Relaxed structures from a DFT study of SiHN(CH3)2 adsorbed on Si-terminated C54-TiSi2(111)

They can include metastable forms and reference structures, such as a clean host or a free molecule. Learned potentials proposed many of the starting structures, and made any amorphous part.

A slab (C2H7NSi49Ti24), relaxed in rev-vdW-DF2 with the first 30 atoms held:
83
Lattice="11.8869 0 0 -3.2621 11.4608 0 0 0 25" pbc="T T F"
Si 0.07 2.651 6
Si 6.014 2.651 6
Si 2.945 6.471 6
Si 8.889 6.471 6
Si -0.123 10.292 6
Si 5.82 10.292 6
Si 3.042 1.896 6.934
Si 8.986 1.896 6.934
Si -0.026 5.716 6.934
Si 5.917 5.716 6.934
Si 2.849 9.536 6.934
Si 8.792 9.536 6.934
Ti 5.072 0.384 7.256
Ti 11.016 0.384 7.256
Ti 2.004 4.204 7.256
Ti 7.947 4.204 7.256
Ti -1.065 8.024 7.256
Ti 4.879 8.024 7.256
Ti -0.968 3.448 8.19
Ti 4.975 3.448 8.19
Ti 1.907 7.269 8.19
Ti 7.85 7.269 8.19
Ti -1.162 11.089 8.19
Ti 4.782 11.089 8.19
Si 1.062 1.936 8.512
Si 7.005 1.936 8.512
Si 3.937 5.757 8.512
Si 9.88 5.757 8.512
Si 0.868 9.577 8.512
Si 6.812 9.577 8.512
Si 9.924 1.232 9.427
Si 4.003 1.22 9.459
Si 0.923 5.024 9.454
Si 6.869 5.03 9.458
Si -2.131 8.844 9.46
Si 3.796 8.838 9.461
Si 2.913 3.457 9.738
Si 8.863 3.468 9.721
Si -0.142 7.272 9.728
Si 5.791 7.271 9.734
Si 2.737 11.096 9.733
Si 8.661 11.082 9.708
Si 5.899 2.696 10.545
Si 8.769 6.522 10.543
Si 5.702 10.347 10.532
Si -0.205 10.362 10.521
Si -0.075 2.707 10.571
Si 2.818 6.509 10.551
Ti 1.993 1.185 11.129
Ti 7.953 1.193 11.147
Ti -1.084 5.017 11.093
Ti 4.873 4.999 11.13
Ti 1.796 8.817 11.143
Ti 7.743 8.82 11.12
Ti 10.847 0.448 11.865
Ti 4.938 0.464 11.881
Ti 1.819 4.218 11.921
Ti 7.835 4.254 11.9
Ti -1.192 8.082 11.898
Ti 4.737 8.077 11.916
Si 6.701 6.557 12.245
Si 3.813 2.755 12.276
Si 9.877 2.781 12.259
Si 0.751 6.55 12.255
Si -2.326 10.36 12.312
Si 3.619 10.403 12.261
Si 6.153 2.623 12.905
Si 3.079 6.392 12.912
Si 9.033 6.442 12.905
Si 5.937 10.243 12.882
Si 0.022 10.257 12.882
Si 0.311 2.426 13.054
Si 8.299 11.386 14.147
H 2.456 0.958 14.72
N 0.411 1.5 14.867
H 8.226 10.475 15.345
C 1.771 1.425 15.441
H 10.361 2.213 15.369
H 2.134 2.443 15.662
C -0.522 2.153 15.816
H -0.173 3.174 16.035
H 1.759 0.83 16.369
H 11.31 1.578 16.754

A slab (C2H7NSi49Ti24), relaxed in rev-vdW-DF2 with the first 30 atoms held:
83
Lattice="11.8869 0 0 -3.2621 11.4608 0 0 0 25" pbc="T T F"
Si 0.07 2.651 6
Si 6.014 2.651 6
Si 2.945 6.471 6
Si 8.889 6.471 6
Si -0.123 10.292 6
Si 5.82 10.292 6
Si 3.042 1.896 6.934
Si 8.986 1.896 6.934
Si -0.026 5.716 6.934
Si 5.917 5.716 6.934
Si 2.849 9.536 6.934
Si 8.792 9.536 6.934
Ti 5.072 0.384 7.256
Ti 11.016 0.384 7.256
Ti 2.004 4.204 7.256
Ti 7.947 4.204 7.256
Ti -1.065 8.024 7.256
Ti 4.879 8.024 7.256
Ti -0.968 3.448 8.19
Ti 4.975 3.448 8.19
Ti 1.907 7.269 8.19
Ti 7.85 7.269 8.19
Ti -1.162 11.089 8.19
Ti 4.782 11.089 8.19
Si 1.062 1.936 8.512
Si 7.005 1.936 8.512
Si 3.937 5.757 8.512
Si 9.88 5.757 8.512
Si 0.868 9.577 8.512
Si 6.812 9.577 8.512
Si 3.984 1.232 9.442
Si 9.944 1.214 9.453
Si 0.92 5.034 9.454
Si 6.87 5.032 9.46
Si -2.147 8.847 9.456
Si 3.802 8.847 9.455
Si 2.914 3.462 9.724
Si 8.866 3.451 9.739
Si -0.157 7.271 9.728
Si 5.8 7.276 9.738
Si 2.718 11.096 9.729
Si 8.676 11.096 9.734
Si -0.054 2.699 10.541
Si 2.825 6.507 10.543
Si 8.762 6.518 10.543
Si -0.247 10.347 10.534
Si 5.72 10.34 10.523
Si 5.906 2.686 10.569
Ti 1.987 1.184 11.126
Ti 7.957 1.173 11.122
Ti -1.079 5.001 11.126
Ti 4.865 5.002 11.138
Ti 1.791 8.809 11.095
Ti 7.745 8.827 11.139
Ti 4.946 0.449 11.94
Ti 10.873 0.46 11.889
Ti 1.846 4.275 11.89
Ti 7.812 4.278 11.894
Ti -1.212 8.095 11.9
Ti 4.737 8.084 11.901
Si 3.794 2.767 12.222
Si 9.732 2.748 12.29
Si 0.735 6.577 12.258
Si 6.689 6.574 12.268
Si -2.322 10.402 12.266
Si 3.584 10.351 12.253
Si 0.189 2.62 12.898
Si 9.027 6.436 12.905
Si 3.065 6.453 12.906
Si 0.021 10.246 12.882
Si 5.92 10.281 12.88
Si 6.134 2.671 12.952
Si 5.927 0.495 14.275
H 7.328 0.423 14.81
H 3.177 0.979 14.816
N 5.042 0.65 15.749
C 3.613 0.917 15.822
H 3.426 1.875 16.341
H 3.088 0.12 16.381
H 6.752 0.425 16.961
C 5.676 0.612 17.06
H 5.532 1.57 17.591
H 1.974 11.273 17.681

A slab (C2H7NSi49Ti24), relaxed in rev-vdW-DF2 with the first 30 atoms held:
83
Lattice="11.8869 0 0 -3.2621 11.4608 0 0 0 25" pbc="T T F"
Si 0.07 2.651 6
Si 6.014 2.651 6
Si 2.945 6.471 6
Si 8.889 6.471 6
Si -0.123 10.292 6
Si 5.82 10.292 6
Si 3.042 1.896 6.934
Si 8.986 1.896 6.934
Si -0.026 5.716 6.934
Si 5.917 5.716 6.934
Si 2.849 9.536 6.934
Si 8.792 9.536 6.934
Ti 5.072 0.384 7.256
Ti 11.016 0.384 7.256
Ti 2.004 4.204 7.256
Ti 7.947 4.204 7.256
Ti -1.065 8.024 7.256
Ti 4.879 8.024 7.256
Ti -0.968 3.448 8.19
Ti 4.975 3.448 8.19
Ti 1.907 7.269 8.19
Ti 7.85 7.269 8.19
Ti -1.162 11.089 8.19
Ti 4.782 11.089 8.19
Si 1.062 1.936 8.512
Si 7.005 1.936 8.512
Si 3.937 5.757 8.512
Si 9.88 5.757 8.512
Si 0.868 9.577 8.512
Si 6.812 9.577 8.512
Si 6.85 5.047 9.429
Si 3.992 1.2 9.455
Si 9.952 1.204 9.464
Si 0.929 5.029 9.467
Si -2.134 8.847 9.459
Si 3.797 8.853 9.451
Si 8.848 3.437 9.734
Si 2.933 3.457 9.729
Si -0.145 7.27 9.739
Si 5.79 7.289 9.722
Si 2.718 11.094 9.719
Si 8.682 11.091 9.737
Si -0.008 2.701 10.511
Si 2.824 6.522 10.546
Si 8.769 6.503 10.547
Si 5.702 10.341 10.544
Si 5.879 2.732 10.562
Si -0.247 10.34 10.552
Ti 7.924 1.188 11.097
Ti 4.866 5.025 11.104
Ti 1.799 8.822 11.126
Ti 7.748 8.825 11.122
Ti 2.009 1.193 11.161
Ti -1.069 4.976 11.154
Ti 4.946 0.44 11.898
Ti 10.882 0.438 11.901
Ti 1.907 4.263 11.897
Ti 7.751 4.29 11.892
Ti -1.201 8.076 11.904
Ti 4.72 8.095 11.892
Si 6.668 6.601 12.234
Si 3.641 10.393 12.227
Si 3.961 2.779 12.286
Si 0.746 6.553 12.27
Si -2.309 10.387 12.263
Si 9.684 2.672 12.425
Si 0.168 2.667 12.864
Si 3.089 6.431 12.908
Si 8.995 6.433 12.909
Si 5.986 10.221 12.9
Si 0.027 10.252 12.917
Si 6.303 2.431 13.002
Si 8.347 3.646 14.193
H 8.212 0.676 14.762
N 7.045 2.436 14.857
H 5.76 4.067 15.314
C 7.492 1.155 15.438
H 9.076 4.046 15.452
H 6.629 0.482 15.573
C 6.097 3.124 15.769
H 5.219 2.482 15.943
H 7.974 1.334 16.414
H 6.586 3.34 16.732

A slab (C2H7NSi49Ti24), relaxed in rev-vdW-DF2 with the first 30 atoms held:
83
Lattice="11.8869 0 0 -3.2621 11.4608 0 0 0 25" pbc="T T F"
Si 0.07 2.651 6
Si 6.014 2.651 6
Si 2.945 6.471 6
Si 8.889 6.471 6
Si -0.123 10.292 6
Si 5.82 10.292 6
Si 3.042 1.896 6.934
Si 8.986 1.896 6.934
Si -0.026 5.716 6.934
Si 5.917 5.716 6.934
Si 2.849 9.536 6.934
Si 8.792 9.536 6.934
Ti 5.072 0.384 7.256
Ti 11.016 0.384 7.256
Ti 2.004 4.204 7.256
Ti 7.947 4.204 7.256
Ti -1.065 8.024 7.256
Ti 4.879 8.024 7.256
Ti -0.968 3.448 8.19
Ti 4.975 3.448 8.19
Ti 1.907 7.269 8.19
Ti 7.85 7.269 8.19
Ti -1.162 11.089 8.19
Ti 4.782 11.089 8.19
Si 1.062 1.936 8.512
Si 7.005 1.936 8.512
Si 3.937 5.757 8.512
Si 9.88 5.757 8.512
Si 0.868 9.577 8.512
Si 6.812 9.577 8.512
Si 0.934 5.028 9.449
Si 6.867 5.027 9.448
Si 3.775 8.877 9.439
Si 3.989 1.208 9.451
Si 9.942 1.213 9.462
Si -2.131 8.857 9.476
Si 2.912 3.448 9.721
Si 8.865 3.456 9.731
Si -0.141 7.268 9.736
Si 5.759 7.296 9.706
Si 2.725 11.109 9.737
Si 8.685 11.087 9.738
Si -0.048 2.699 10.539
Si 5.886 2.689 10.543
Si 2.821 6.533 10.539
Si -0.246 10.337 10.543
Si 8.809 6.553 10.56
Si 5.704 10.323 10.564
Ti 1.992 1.183 11.124
Ti 7.93 1.197 11.134
Ti -1.062 5.002 11.11
Ti 4.836 4.981 11.088
Ti 1.791 8.821 11.137
Ti 7.733 8.828 11.244
Ti 4.909 0.448 11.888
Ti 10.922 0.505 11.862
Ti 7.83 4.233 11.906
Ti 1.87 4.271 11.888
Ti -1.192 8.087 11.897
Si 6.736 6.458 12.017
Ti 4.749 8.08 11.974
Si 3.819 2.749 12.252
Si 9.777 2.755 12.261
Si 0.74 6.564 12.273
Si -2.329 10.398 12.286
Si 3.584 10.397 12.272
Si 0.23 2.635 12.903
Si 6.154 2.596 12.904
Si 3.075 6.405 12.892
Si 9.068 6.377 12.943
Si 0.002 10.249 12.903
Si 5.858 10.596 12.957
Si 6.757 8.374 13.6
H 5.232 7.832 13.791
H 9.098 9.055 14.931
N 7.151 8.317 15.269
C 8.439 8.777 15.767
H 5.279 7.565 15.893
C 6.234 7.898 16.319
H 8.938 7.981 16.348
H 8.314 9.659 16.421
H 6.668 7.062 16.896
H 6.033 8.729 17.019

A slab (C2H7NSi49Ti24), relaxed in rev-vdW-DF2 with the first 30 atoms held:
83
Lattice="11.8869 0 0 -3.2621 11.4608 0 0 0 25" pbc="T T F"
Si 0.07 2.651 6
Si 6.014 2.651 6
Si 2.945 6.471 6
Si 8.889 6.471 6
Si -0.123 10.292 6
Si 5.82 10.292 6
Si 3.042 1.896 6.934
Si 8.986 1.896 6.934
Si -0.026 5.716 6.934
Si 5.917 5.716 6.934
Si 2.849 9.536 6.934
Si 8.792 9.536 6.934
Ti 5.072 0.384 7.256
Ti 11.016 0.384 7.256
Ti 2.004 4.204 7.256
Ti 7.947 4.204 7.256
Ti -1.065 8.024 7.256
Ti 4.879 8.024 7.256
Ti -0.968 3.448 8.19
Ti 4.975 3.448 8.19
Ti 1.907 7.269 8.19
Ti 7.85 7.269 8.19
Ti -1.162 11.089 8.19
Ti 4.782 11.089 8.19
Si 1.062 1.936 8.512
Si 7.005 1.936 8.512
Si 3.937 5.757 8.512
Si 9.88 5.757 8.512
Si 0.868 9.577 8.512
Si 6.812 9.577 8.512
Si 3.979 1.231 9.441
Si 9.94 1.215 9.453
Si 0.924 5.032 9.457
Si 6.868 5.029 9.457
Si -2.152 8.845 9.454
Si 3.808 8.851 9.46
Si 2.915 3.465 9.731
Si 8.862 3.457 9.729
Si -0.157 7.271 9.727
Si 5.8 7.275 9.738
Si 2.708 11.091 9.721
Si 8.674 11.099 9.731
Si -0.053 2.703 10.542
Si 5.893 2.692 10.533
Si 2.83 6.512 10.543
Si 8.757 6.515 10.544
Si -0.237 10.349 10.544
Si 5.73 10.354 10.527
Ti 1.988 1.182 11.14
Ti 7.943 1.182 11.119
Ti -1.079 5.006 11.123
Ti 4.865 4.997 11.135
Ti 1.791 8.81 11.099
Ti 7.741 8.824 11.141
Ti 4.939 0.444 11.926
Ti 10.867 0.462 11.887
Ti 1.857 4.274 11.898
Ti 7.805 4.271 11.894
Ti -1.223 8.08 11.898
Ti 4.744 8.092 11.899
Si 3.803 2.75 12.231
Si 3.604 10.382 12.236
Si 9.747 2.757 12.271
Si 0.737 6.575 12.252
Si 6.682 6.565 12.267
Si -2.333 10.405 12.261
Si 0.197 2.62 12.901
Si 6.144 2.624 12.885
Si 9.02 6.424 12.908
Si 3.067 6.462 12.905
Si -0.025 10.187 12.89
Si 5.933 10.265 12.891
Si 1.934 10.971 14.279
H 2.33 9.599 14.751
H 3.992 2.002 14.988
N 4.962 0.308 15.789
C 4.347 1.616 15.952
H 5.058 2.346 16.381
H 3.479 1.546 16.632
H 2.532 10.177 16.896
C 2.102 11.173 17.058
H 6.118 0.341 17.564
H 1.233 11.077 17.733
